Relaxed point defects in Na2Si2O5 (P21/c)

Each is one defect in a periodic cell, named by the atoms that it adds and removes. Nearby atoms may have rearranged, and its site needn't be the most stable one. Unless it was free, the lattice is the bulk crystal's, which may come from another functional.

One interstitial Na atom (Na9O20Si8), relaxed in r2SCAN with the lattice free:
37
Lattice="-4.8353 -0.0066 0.0089 0.0172 12.5007 0.172 4.7625 -25.1138 -8.8355" pbc="T T T"
Si 3.801 -15.021 -8.349
O 0.548 -15.396 -8.063
O 3.491 -13.565 -7.791
Na 3.572 -18.655 -7.674
O 2.97 -16.259 -7.659
Na 1.172 -13.062 -7.746
O 1.046 -18.048 -7.604
Si 1.4 -16.539 -7.252
O 1.145 -9.396 -7.242
O 1.243 -11.756 -5.836
Si 0.929 -10.208 -5.844
Na -1.279 -12.42 -5.73
Na 1.084 -6.887 -5.548
O 1.259 -3.691 -5.49
O -1.295 -7.346 -5.401
O -0.623 -9.991 -5.322
O 1.767 -9.264 -4.768
Si -1.504 -8.749 -4.702
Si 1.462 -4.085 -3.916
Na 1.268 -0.812 -3.879
O 1.132 -5.601 -3.581
O -1.257 -1.166 -3.647
O -1.806 -3.811 -3.499
Na -1.139 -6.004 -3.441
O -1.148 -8.678 -3.094
O 0.614 -2.97 -3.069
Si -0.966 -2.527 -2.897
Na 0.766 2.184 -2.772
Si -1.497 4.202 -1.352
O -1.246 -2.468 -1.292
O -3.095 3.865 -1.094
O -1.212 5.728 -1.053
Na -1.42 0.448 -1.016
Na -3.692 6.36 -1.044
O -3.602 1.296 -0.539
O -0.657 3.124 -0.458
Si -3.91 2.788 -0.124
